Relaxed structures: amorphous SiO2/HfO2 with an oxide layer of 50% Ga and 50% Te

Each slab has the added oxide between SiO2 below and HfO2 above. Learned potentials melted, quenched and relaxed it. DFT then relaxed only its middle, for up to 12 steps.

A slab (Ga4Hf24O110Si24Te4), relaxed in r2SCAN:
166
Lattice="10.5 0 0 0 10.5 0 0 0 29" pbc="T T F"
O 1.002 2.716 5.124
O 2.278 7.878 5.146
O 2.104 0.169 5.186
O 9.487 4.816 5.241
O 1.642 5.239 5.253
O 3.65 2.209 5.389
O 10.461 9.365 5.448
Si 2.14 1.703 5.739
Si 0.465 4.179 5.666
Si 1.547 9.244 5.728
O 4.192 6.049 5.831
O 9.032 7.354 5.832
O 7.857 9.764 5.795
O 6.905 5.936 5.889
Si 2.596 6.413 5.851
O 5.622 3.816 5.988
Si 8.516 5.862 6.102
O 6.033 1.217 6.161
Si 4.952 2.414 6.337
Si 9.152 8.893 6.26
Si 5.515 5.344 6.504
Si 6.982 0.121 6.863
O 0.287 3.91 7.256
O 1.738 9.137 7.331
O 2.01 1.713 7.375
O 2.138 6.531 7.406
O 8.753 5.523 7.666
O 6.092 9.52 7.693
O 8.085 0.843 7.846
O 4.447 2.524 7.887
O 9.304 9.105 7.895
O 5.449 5.414 8.14
Si 2.284 7.912 8.228
O 3.814 0.083 8.255
Si 3.244 1.565 8.417
Si 9.769 4.477 8.356
O 3.886 8.082 8.477
Si 4.805 9.402 8.664
Si 9.053 10.427 8.766
O 8.81 3.366 9.014
O 10.149 0.961 9.417
O 0.174 5.055 9.547
Si 6.041 5.634 9.648
O 1.58 7.6 9.647
O 2.921 2.079 9.911
O 7.088 6.875 9.894
O 6.554 4.137 10.102
O 5.013 9.484 10.268
O 8.445 10.098 10.27
Si 7.999 3.528 10.402
Si 9.251 0.931 10.832
O 4.913 5.95 10.757
O 8.099 2.065 11.08
Si 10.341 4.925 11.122
Si 1.556 7.22 11.234
Si 3.536 2.29 11.404
O 8.764 4.618 11.357
O 4.8 1.281 11.559
O 0.616 3.638 11.748
O 0.28 6.328 11.721
Si 5.103 10.193 11.73
O 3.911 3.806 11.823
Te 7.081 7.749 11.826
O 2.73 6.256 11.851
O 1.58 8.638 11.937
O 10.295 1.038 12.041
Si 4.083 5.413 12.028
O 8.795 7.991 12.151
O 6.583 9.695 12.195
O 2.348 1.841 12.41
Si 0.79 2.221 12.518
O 4.115 9.63 12.945
O 4.761 5.715 13.498
Ga 2.39 8.854 13.486
O 1.568 10.42 14.047
O 0.385 2.481 14.076
O 5.831 0.914 14.284
O 5.744 8.013 14.431
Ga 5.155 9.704 14.628
O 2.469 7.565 14.746
Si 5.452 6.473 14.798
Te 0.043 4.044 15.136
O 6.865 5.78 15.145
O 8.719 3.627 15.315
Te 2.107 0.539 15.682
Te 6.957 1.255 15.749
O 3.593 9.763 15.841
O 4.614 6.502 16.248
Ga 7.958 5.015 16.313
O 5.954 2.714 16.39
Ga 3.177 7.857 16.374
O 6.172 10.112 16.403
O 0.676 2.974 16.497
O 0.897 9.923 16.545
O 9.697 5.461 16.951
O 1.938 7.681 17.866
O 7.051 4.856 17.959
O 4.347 8.256 18.04
O 4.457 1.124 18.219
O 6.981 1.168 18.239
O 9.697 1.166 18.218
O 4.465 4.603 18.246
O 1.733 1.178 18.319
Hf 5.46 6.451 18.325
O 6.873 8.08 18.26
O 9.801 8.223 18.258
Hf 5.522 2.843 18.417
O 1.484 4.669 18.362
Hf 0.343 6.437 18.362
Hf 0.499 2.8 18.492
Hf 5.642 9.894 18.458
Hf 0.279 10.001 18.485
O 9.321 3.181 19.594
Hf 8.272 1.214 19.711
Hf 2.986 4.646 19.731
O 9.321 6.268 19.738
Hf 2.955 8.129 19.696
Hf 8.257 8.163 19.688
Hf 3.091 1.113 19.778
Hf 8.036 4.734 19.776
O 4.095 6.449 19.857
O 4.08 2.887 19.976
O 4.122 9.835 19.966
O 9.291 9.947 19.983
O 6.788 2.979 20.112
O 1.555 9.769 20.084
O 6.819 9.919 20.146
O 1.585 2.897 20.229
O 6.732 6.347 20.155
O 1.528 6.511 20.176
O 2.691 1.162 21.837
O 7.938 1.158 21.825
O 2.695 4.659 21.844
O 7.941 4.665 21.828
O 2.691 8.155 21.837
O 7.94 8.156 21.832
O 0.167 1.16 22.027
O 5.412 1.15 22.025
O 0.168 4.657 22.031
O 5.417 4.653 22.034
O 0.166 8.158 22.025
O 5.415 8.151 22.032
Hf 1.285 2.908 22.326
Hf 6.528 2.902 22.309
Hf 1.286 6.408 22.322
Hf 6.534 6.403 22.319
Hf 1.283 9.907 22.317
Hf 6.529 9.903 22.314
Hf 3.947 1.149 23.422
Hf 9.194 1.157 23.411
Hf 3.95 4.65 23.427
Hf 9.195 4.657 23.414
Hf 3.947 8.149 23.422
Hf 9.198 8.157 23.414
O 2.655 2.902 23.8
O 5.099 2.897 23.844
O 7.903 2.909 23.777
O 10.343 2.906 23.846
O 2.655 6.409 23.799
O 5.099 6.399 23.849
O 7.905 6.408 23.793
O 10.345 6.409 23.84
O 2.656 9.906 23.788
O 5.098 9.899 23.847
O 7.903 9.913 23.783
O 10.344 9.907 23.84

A slab (Ga4Hf24O110Si24Te4), relaxed in r2SCAN:
166
Lattice="10.5 0 0 0 10.5 0 0 0 29" pbc="T T F"
O 3.56 4.599 5.024
O 1.228 3.155 5.227
O 6.222 5.467 5.279
O 5.62 2.829 5.351
O 1.014 5.761 5.377
O 0.452 0.403 5.622
O 6.392 0.08 5.736
Si 5.069 4.354 5.671
Si 2.032 4.522 5.676
O 8.871 6.285 5.692
O 6.923 8.059 5.8
O 0.21 8.219 5.882
Si 7.275 6.494 6.034
Si 0.953 1.858 6.188
Si 10.4 6.647 6.179
Si 6.131 1.59 6.303
Si 7.186 9.444 6.614
Si 10.399 9.663 6.555
O 8.786 9.761 6.725
O 2.431 1.623 6.798
O 7.603 1.926 6.862
O 10.278 2.245 7.242
O 4.848 4.446 7.278
O 2.263 4.556 7.288
O 5.017 1.381 7.456
O 8.531 4.134 7.618
O 7.056 6.276 7.625
Si 8.781 2.547 7.75
O 0.083 6.417 7.789
Si 3.51 1.493 7.99
O 0.661 9.747 8
O 6.623 9.384 8.15
Si 3.548 4.322 8.247
Si 7.683 5.137 8.556
O 3.064 0.186 8.799
O 3.448 2.837 8.894
O 8.961 2.108 9.316
Si 10.295 6.132 9.312
Si 1.605 10.099 9.27
O 3.623 5.407 9.403
O 6.6 4.366 9.477
O 8.745 5.795 9.557
O 0.694 4.849 9.708
Si 6.33 9.239 9.776
O 0.684 0.658 10.124
O 2.148 8.817 10.087
O 4.782 8.892 10.143
O 0.071 7.335 10.343
O 7.178 7.995 10.421
O 6.676 0.195 10.455
Si 9.97 1.66 10.547
Si 3.619 5.336 11.016
Si 3.468 8.475 10.992
Si 6.461 4.266 11.101
Si 0.835 4.381 11.249
O 0.152 2.924 11.338
O 3.502 6.891 11.425
O 6.866 2.746 11.521
O 4.926 4.552 11.546
O 8.911 1.005 11.584
Si 7.289 1.156 11.625
O 2.411 4.426 11.615
O 7.288 5.504 11.735
Si 7.375 7.154 11.831
Si 10.386 7.13 11.95
O 0.134 5.51 12.202
O 8.874 7.466 12.383
O 3.255 9.265 12.39
O 0.896 8.077 12.72
O 6.287 7.671 12.872
O 6.8 0.597 13.072
Si 2.027 9.001 13.466
O 1.395 10.412 13.877
Te 5.588 0.753 14.569
Ga 6.303 7.814 14.67
O 2.574 8.089 14.682
Te 3.83 5.491 14.929
O 5.56 9.476 14.99
O 1.218 2.921 15.065
O 8.951 2.879 15.06
Te 10.291 4.159 15.078
Ga 1.232 1.03 15.301
O 5.428 6.324 15.353
O 4.253 3.785 15.592
O 7.803 7.635 15.675
Te 9.051 9.117 15.822
O 6.838 1.226 15.851
O 0.048 7.994 15.99
O 2.866 1.067 16.159
O 10.389 0.385 16.338
Ga 7.833 2.644 16.54
O 2.928 6.045 16.491
Hf 2.027 7.972 16.625
Ga 3.306 2.732 16.798
O 7.1 4.274 16.778
O 10.212 4.647 16.869
O 3.58 9.053 17.151
O 8.734 9.428 17.688
O 2.352 3.796 17.95
O 8.711 1.908 18.035
O 4.419 1.751 18.05
Hf 6.718 5.603 18.141
O 1.279 9.352 18.114
Hf 3.082 0.119 18.266
O 4.957 6.809 18.296
O 8.421 6.868 18.255
Hf 10.163 0.309 18.412
O 1.428 1.359 18.405
O 1.431 6.699 18.364
Hf 3.379 5.447 18.749
Hf 9.979 5.599 18.657
O 5.2 4.372 18.805
O 8.123 4.599 19.232
O 6.583 9.277 19.62
O 10.473 4.006 19.741
Hf 4.834 2.692 19.831
Hf 1.59 2.821 19.803
Hf 8.272 8.246 19.753
O 3.264 9.269 19.826
Hf 8.553 2.789 19.86
Hf 5.01 8.106 19.851
Hf 1.363 8.173 19.856
O 10.058 9.325 19.927
O 6.701 1.972 20.234
O 3.215 1.444 20.299
O 10.146 1.505 20.261
O 3.172 4.056 20.257
O 3.166 6.767 20.301
O 6.691 6.78 20.293
O 10.204 6.804 20.3
O 1.45 7.951 21.946
O 4.943 7.955 21.946
O 1.434 2.702 21.953
O 4.937 2.706 21.95
O 8.428 2.709 21.954
O 8.436 7.956 21.953
O 1.439 0.176 22.142
O 4.943 0.179 22.141
O 8.441 0.179 22.144
O 1.442 5.424 22.145
O 4.942 5.427 22.148
O 8.442 5.43 22.156
Hf 3.19 1.294 22.43
Hf 6.69 1.298 22.433
Hf 10.19 1.292 22.435
Hf 3.194 6.543 22.432
Hf 6.691 6.546 22.438
Hf 10.195 6.54 22.436
Hf 1.44 3.956 23.538
Hf 4.939 3.956 23.538
Hf 8.438 3.957 23.543
Hf 1.444 9.204 23.531
Hf 4.943 9.208 23.53
Hf 8.442 9.209 23.536
O 3.189 2.662 23.905
O 6.683 2.664 23.911
O 10.184 2.66 23.908
O 3.198 7.913 23.904
O 6.688 7.915 23.91
O 10.199 7.911 23.902
O 3.188 5.106 23.964
O 6.689 5.107 23.968
O 10.194 5.102 23.968
O 3.191 10.355 23.956
O 6.694 10.358 23.958
O 10.192 10.351 23.961

A slab (Ga4Hf24O110Si24Te4), relaxed in r2SCAN:
166
Lattice="10.5 0 0 0 10.5 0 0 0 29" pbc="T T F"
O 8.038 7.598 5.064
O 1.297 8.131 5.15
O 9.515 9.741 5.087
O 1.598 0.231 5.314
O 1.614 5.299 5.267
O 8.597 4.931 5.45
O 6.602 9.758 5.543
O 2.584 2.646 5.564
Si 0.568 9.525 5.647
Si 8.099 9.102 5.694
O 4.185 0.449 6.025
Si 8.619 6.443 6.028
Si 1.216 6.733 5.99
Si 2.69 1.112 6.147
O 0.085 3.268 6.062
Si 1.607 3.85 6.072
O 10.165 6.702 6.43
Si 9.147 3.828 6.526
O 7.977 2.748 6.691
Si 5.559 10.349 6.683
O 2.138 6.81 7.326
O 8.351 9.051 7.306
O 0.426 9.484 7.274
O 6.371 1.012 7.43
O 7.773 6.522 7.401
O 2.039 4.202 7.59
O 2.243 1.185 7.716
O 9.152 0.88 7.891
Si 7.746 1.691 7.887
O 5.19 9.317 7.915
O 9.245 4.48 8.034
Si 9.56 9.828 8.061
Si 2.451 5.575 8.338
Si 8.066 5.465 8.581
O 4.051 5.562 8.584
O 6.657 4.666 8.661
Si 2.608 1.137 9.291
Si 5.292 5.021 9.443
O 4.133 0.63 9.461
O 7.534 2.077 9.456
Si 5.022 9.782 9.476
O 9.671 9.414 9.595
O 1.558 5.747 9.651
O 2.426 2.595 9.994
O 8.568 6.111 9.97
O 6.423 10.254 10.123
O 1.739 0.098 10.181
O 4.942 3.703 10.281
O 4.414 8.608 10.418
O 5.503 6.255 10.457
Si 7.146 1.088 10.697
Si 9.346 9.621 11.165
Si 1.581 5.845 11.258
Si 4.485 7.241 11.273
O 8.453 0.456 11.418
Si 8.983 6.652 11.449
Si 2.323 2.869 11.604
O 2.966 6.701 11.575
O 8.666 8.23 11.618
O 0.093 6.382 11.704
Si 1.558 0.117 11.82
O 6.29 1.964 11.753
Si 5.233 3.191 11.79
O 1.754 4.357 11.886
O 0.167 9.828 12.057
O 1.365 1.714 12.212
O 3.784 2.702 12.311
O 7.947 5.961 12.512
O 5.422 7.2 12.646
O 2.745 9.957 12.644
O 5.814 4.428 12.66
Si 6.418 5.878 13.067
O 5.12 9.669 14.409
Ga 3.328 10.19 14.364
O 6.295 6.079 14.668
Te 9.423 0.801 14.754
Ga 5.199 7.861 14.775
O 7.562 0.516 14.852
O 3.777 6.724 14.924
O 2.417 1.099 15.167
O 3.949 3.694 15.165
O 9.965 9.64 15.367
Te 2.154 3.28 15.544
Ga 4.831 5.213 15.763
O 2.717 9.142 15.818
O 0.541 7.319 16.096
O 1.845 5.092 16.249
O 9.521 1.931 16.251
Hf 6.366 10.272 16.352
O 5.873 8.306 16.469
Te 7.656 3.173 16.587
Hf 2.652 7.253 16.578
O 4.558 0.627 16.771
O 6.059 4.245 16.914
Hf 2.577 0.312 17.14
Ga 9.798 8.976 17.116
Te 0.016 5.874 17.243
O 6.748 1.694 17.289
O 2.311 2.494 17.277
O 4.345 6.078 17.334
O 8.153 9.784 17.563
O 0.746 9.981 17.919
O 9.396 7.286 17.974
O 3.359 8.293 18.25
O 8.177 3.65 18.292
O 1.462 6.495 18.274
O 6.87 6.578 18.37
Hf 5.413 7.991 18.502
O 5.888 10.004 18.515
Hf 5.104 1.457 18.748
O 0.421 3.374 18.918
Hf 5.58 5.01 18.897
O 3.237 0.907 18.998
O 4.373 3.353 19.122
Hf 2.249 3.022 19.582
Hf 7.71 10.219 19.663
O 9.246 1.093 19.782
O 4.553 6.532 19.772
Hf 8.28 6.842 19.857
Hf 2.588 6.861 19.919
Hf 0.352 10.186 19.919
Hf 9.28 3.311 19.953
O 9.494 5.3 20.017
O 9.273 8.875 19.968
O 6.48 1.345 20.237
O 2.031 4.946 20.326
O 6.717 8.389 20.254
O 1.284 1.465 20.427
O 6.85 5.023 20.379
O 1.48 8.509 20.38
O 2.803 3.23 21.991
O 8.055 3.229 21.995
O 2.805 6.729 21.988
O 8.057 6.728 21.994
O 2.805 10.23 21.989
O 8.056 10.229 21.993
O 0.275 3.23 22.186
O 5.525 3.227 22.185
O 0.276 6.73 22.185
O 5.529 6.728 22.184
O 0.277 10.229 22.182
O 5.527 10.23 22.186
Hf 1.391 1.481 22.472
Hf 6.643 1.48 22.478
Hf 1.39 4.981 22.472
Hf 6.642 4.978 22.476
Hf 1.392 8.479 22.47
Hf 6.643 8.479 22.475
Hf 4.054 3.227 23.576
Hf 9.305 3.229 23.579
Hf 4.056 6.728 23.572
Hf 9.306 6.729 23.578
Hf 4.055 10.228 23.575
Hf 9.308 10.228 23.576
O 2.76 1.481 23.947
O 2.759 4.984 23.946
O 2.761 8.482 23.945
O 5.202 1.478 24.002
O 8.012 1.481 23.953
O 10.453 1.478 23.999
O 5.2 4.977 23.998
O 8.01 4.981 23.951
O 10.453 4.98 24
O 5.202 8.477 23.998
O 8.011 8.482 23.951
O 10.454 8.479 23.998

A slab (Ga4Hf24O110Si24Te4), relaxed in r2SCAN:
166
Lattice="10.5 0 0 0 10.5 0 0 0 29" pbc="T T F"
O 6.117 7.909 5.127
O 3.55 8.438 5.065
O 8.722 7.001 5.298
O 0.806 8.001 5.26
O 2.307 5.9 5.507
O 5.354 0.035 5.725
Si 2.321 7.546 5.688
O 6.654 5.325 5.768
Si 4.986 8.916 5.752
Si 7.18 6.887 5.858
O 6.625 2.439 6.129
Si 10.06 7.42 6.164
Si 6.469 0.862 6.649
O 7.717 10.283 6.593
O 0.992 3.598 6.7
Si 6.401 3.985 6.71
Si 1.484 5.181 6.755
O 0.138 6.085 6.925
O 9.618 8.591 7.216
O 4.889 4.062 7.28
O 7.299 7.582 7.343
O 2.421 7.739 7.302
O 4.834 8.659 7.358
Si 8.091 9.01 7.581
O 7.447 4.266 7.909
Si 1.266 2.675 8.035
O 2.571 5.163 7.981
O 0.709 1.144 8.148
O 2.777 10.134 8.145
O 2.889 2.609 8.226
Si 3.432 8.661 8.152
O 6.251 1.048 8.274
Si 3.678 4.028 8.347
Si 1.58 0.102 9.109
O 7.553 9.416 9.072
O 0.67 3.789 9.211
O 8.625 2.459 9.375
Si 7.911 3.912 9.392
O 3.752 7.737 9.5
O 0.791 9.251 9.538
Si 6.495 0.081 9.563
O 4.171 4.294 9.837
O 8.948 5.066 9.874
Si 0.069 5.028 10.131
O 0.475 6.661 10.137
O 5.018 10.148 10.123
O 2.438 0.734 10.336
O 6.608 3.871 10.366
Si 0.836 8.148 10.746
O 7.249 0.784 10.8
Si 8.599 1.696 10.821
O 9.924 0.762 10.909
Si 5.119 3.537 10.892
Si 3.934 0.563 10.989
O 4.658 2.01 10.998
Si 3.621 7.289 11.073
O 2.301 8.189 11.45
O 0.327 4.608 11.65
O 3.222 5.863 11.722
O 5.149 7.488 11.786
O 8.519 2.832 11.914
O 10.35 8.824 11.905
Te 7.037 7.221 12.064
Si 10.284 10.466 12.293
O 5.048 4.112 12.41
O 3.728 10.392 12.431
O 1.199 0.475 12.845
O 7.374 5.637 13.055
Si 0.699 4.849 13.185
O 9.123 0.326 13.336
Ga 8.32 3.989 13.259
O 2.154 4.076 13.402
O 7.022 8.487 13.419
Te 3.791 5.015 13.525
O 0.782 6.386 13.641
Si 2.551 10.431 13.603
O 9.96 4.166 14.024
O 2.123 8.989 14.211
O 7.586 2.531 14.413
Ga 0.627 8.049 14.419
O 3.065 0.912 14.709
O 9.345 8.376 14.672
O 4.356 3.535 14.84
Si 7.808 8.771 14.905
Te 8.908 1.292 15.186
O 7.638 10.395 15.344
Ga 6.087 3.099 15.48
Ga 3.605 2.067 15.963
O 1.26 4.664 16.027
O 6.967 7.974 15.969
O 6.969 4.453 16.198
Te 10.262 5.729 16.229
O 0.735 7.397 16.239
O 5.428 1.623 16.34
O 2.046 2.15 16.93
O 8.46 1.759 17.141
O 3.922 3.472 17.741
O 5.375 9.678 17.713
O 5.401 6.328 17.788
O 0.193 9.801 17.812
Hf 6.604 0.817 17.92
Hf 1.971 4.156 17.934
O 8.049 6.403 17.889
O 2.668 9.738 17.907
O 7.909 9.666 17.942
O 2.612 6.281 17.958
Hf 6.596 8.052 17.988
Hf 6.719 4.84 18.093
O 0.077 5.599 18.117
Hf 1.526 8.088 18.13
Hf 1.336 0.92 18.356
O 6.586 2.841 18.587
O 0.384 3.002 18.574
Hf 9.036 2.518 19.276
Hf 4.069 6.318 19.383
Hf 9.287 9.7 19.361
Hf 4.096 9.753 19.36
O 5.204 0.972 19.457
Hf 4.598 2.935 19.545
Hf 9.231 6.383 19.483
O 0.013 7.941 19.472
O 5.211 8.036 19.62
O 10.32 0.931 19.719
O 8.329 4.475 19.69
O 7.872 0.898 19.809
O 2.674 1.012 19.834
O 5.419 4.753 19.797
O 2.75 4.423 19.853
O 2.686 8.023 19.859
O 7.942 7.969 19.869
O 3.848 2.74 21.517
O 9.097 2.737 21.515
O 3.849 6.229 21.515
O 9.098 6.234 21.515
O 3.851 9.73 21.511
O 9.104 9.732 21.515
O 1.318 2.733 21.706
O 6.569 2.734 21.709
O 1.319 6.231 21.706
O 6.57 6.232 21.712
O 1.324 9.733 21.713
O 6.574 9.731 21.704
Hf 2.435 0.984 21.996
Hf 7.687 0.984 21.991
Hf 2.438 4.483 21.998
Hf 7.687 4.483 21.998
Hf 2.438 7.981 21.993
Hf 7.69 7.982 21.997
Hf 5.1 2.732 23.102
Hf 10.349 2.733 23.1
Hf 5.101 6.231 23.103
Hf 10.352 6.232 23.101
Hf 5.103 9.73 23.095
Hf 10.351 9.731 23.102
O 0.994 0.984 23.525
O 3.804 0.985 23.467
O 6.245 0.98 23.517
O 9.052 0.986 23.468
O 0.999 4.48 23.523
O 3.805 4.49 23.476
O 6.249 4.479 23.527
O 9.056 4.49 23.473
O 1 7.98 23.523
O 3.808 7.983 23.466
O 6.25 7.984 23.524
O 9.058 7.984 23.472

A slab (Ga4Hf24O110Si24Te4), relaxed in r2SCAN:
166
Lattice="10.5 0 0 0 10.5 0 0 0 29" pbc="T T F"
O 10.174 3.996 5.09
O 0.719 6.55 5.158
O 10.313 9.225 5.251
O 7.575 3.194 5.392
O 9.475 1.37 5.481
O 2.319 4.42 5.469
O 6.128 1.006 5.568
O 4.923 3.544 5.743
Si 0.816 5 5.723
Si 9.132 2.937 5.799
Si 0.765 8.012 5.862
O 2.261 8.677 5.922
O 4.152 6.164 6.011
Si 10.264 0.127 6.135
Si 6.217 2.586 6.069
O 5.412 8.695 6.145
Si 3.755 4.588 6.242
O 3.888 0.28 6.322
O 1.303 0.606 6.351
Si 5.433 10.312 6.463
Si 2.505 10.096 6.724
Si 4.936 7.294 6.887
O 0.504 5.069 7.321
O 6.242 6.45 7.335
O 9.269 3.171 7.403
O 0.287 7.834 7.406
O 9.679 10.195 7.598
O 6.409 2.52 7.695
O 3.454 4.271 7.805
O 8.171 8.088 7.756
O 6.099 10.469 7.945
Si 9.75 4.507 8.188
O 4.032 7.667 8.191
Si 9.619 8.668 8.156
O 8.523 5.543 8.314
Si 7.463 6.754 8.327
O 2.544 9.824 8.316
Si 6.594 1.3 8.756
Si 3.232 8.644 9.226
Si 3.521 4.399 9.388
O 8.034 1.191 9.466
O 10.369 4.1 9.648
O 9.955 8.827 9.732
O 5.008 4.849 9.775
O 6.825 6.812 9.821
O 5.489 1.387 9.933
O 3.293 2.853 9.865
O 2.265 5.17 10.049
O 1.985 8 9.995
O 4.304 9.079 10.348
O 10.474 6.526 10.496
Si 0.734 5.139 10.596
Te 1.272 1.681 10.715
Si 5.835 5.884 10.744
Si 0.52 8.043 10.703
Si 4.226 1.856 10.772
O 2.991 0.772 11.101
Si 8.473 1.167 11.055
O 10.107 0.889 11.211
O 4.619 6.712 11.409
O 8.074 2.563 11.714
O 6.678 5.084 11.842
Si 4.533 8.29 11.78
O 7.736 10.442 11.77
O 4.808 2.76 11.971
O 0.655 4.698 12.128
O 0.603 8.53 12.215
Ga 6.582 3.365 12.31
O 6.039 8.592 12.289
O 1.533 2.351 12.433
O 3.442 8.588 12.877
Si 6.676 9.939 12.876
O 5.37 0.454 12.972
Si 1.316 3.777 13.277
Ga 1.808 8.345 13.619
O 2.847 4.242 13.676
Te 4.607 1.766 14.137
O 6.274 2.831 14.093
O 7.335 9.774 14.3
O 1.727 6.63 14.356
O 0.418 3.563 14.558
Te 3.232 5.647 15
O 1.699 9.379 15.098
Te 8.779 6.333 15.39
O 2.097 1.471 15.568
O 5.263 1.083 15.759
O 7.613 4.911 15.903
O 4.811 4.093 16.02
Ga 1.318 3.058 16.128
Si 1.565 0.052 16.162
Hf 6.603 3.106 16.228
O 5.257 8.547 16.183
Hf 6.768 9.806 16.183
O 8.249 7.963 16.256
O 7.706 1.314 16.378
O 2.275 4.707 16.351
O 10.08 5.826 16.598
O 0.059 0.239 16.738
O 10.44 2.989 17.375
O 3.784 6.464 17.493
O 2.583 10.193 17.532
Hf 9.24 1.276 17.829
O 2.711 2.728 17.853
Hf 4.157 8.342 17.882
O 8.046 9.834 17.94
O 5.404 2.728 17.951
O 7.969 3.192 17.961
Hf 3.936 4.523 17.982
O 5.398 10.222 17.99
Hf 9.383 4.688 18.238
O 8.344 6.472 18.337
Ga 9.013 8.221 18.293
Hf 4.107 1.217 18.404
O 0.165 8.65 18.802
O 5.661 4.888 19.126
O 5.687 8.024 19.156
O 0.308 1.176 19.326
Hf 1.469 2.945 19.522
O 0.248 4.484 19.547
Hf 1.464 9.892 19.482
Hf 6.698 2.976 19.58
Hf 6.833 6.438 19.615
Hf 6.727 10.018 19.566
O 3.05 8.655 19.675
O 8.05 1.232 19.758
O 3.042 4.326 19.824
O 2.835 1.153 19.967
O 5.505 1.244 19.952
O 8.052 4.617 20.029
O 8.038 8.316 20.034
O 1.703 2.953 21.622
O 6.954 2.955 21.627
O 1.695 6.439 21.625
O 6.944 6.439 21.627
O 1.702 9.943 21.624
O 6.954 9.943 21.625
O 4.228 2.948 21.819
O 9.477 2.945 21.817
O 4.221 6.447 21.826
O 9.471 6.441 21.821
O 4.224 9.944 21.82
O 9.478 9.94 21.813
Hf 3.113 1.198 22.108
Hf 8.364 1.192 22.107
Hf 3.107 4.696 22.112
Hf 8.354 4.692 22.112
Hf 3.107 8.195 22.112
Hf 8.359 8.191 22.109
Hf 0.445 2.944 23.204
Hf 5.696 2.947 23.209
Hf 0.44 6.44 23.208
Hf 5.691 6.445 23.212
Hf 0.444 9.94 23.204
Hf 5.694 9.944 23.206
O 1.735 1.196 23.573
O 4.547 1.196 23.634
O 6.987 1.197 23.573
O 9.796 1.19 23.632
O 1.731 4.694 23.582
O 4.54 4.696 23.641
O 6.981 4.696 23.588
O 9.79 4.691 23.638
O 1.732 8.193 23.579
O 4.543 8.199 23.642
O 6.984 8.193 23.578
O 9.793 8.193 23.637
